Relaxed structures from a DFT study of the gas-phase ligand exchange TaF5 + BCl3 → TaClF4 + BCl2F

They can include metastable forms and fragments. Learned potentials proposed many of the starting structures.

An intermediate (1 B, 3 Cl, 5 F and 1 Ta atoms, singlet), relaxed in ωB97X-D3(BJ):
10
pbc="F F F"
Ta 1.128 0.607 -0.093
F 2.592 -0.357 0.479
F 1.835 2.211 -0.634
F 1.15 -0.193 -1.78
F 0.703 1.158 1.64
F -0.095 -1.101 0.422
Cl -1.25 1.086 -0.592
B -1.516 -0.846 0.136
Cl -2.457 -0.726 1.621
Cl -2.09 -1.84 -1.2
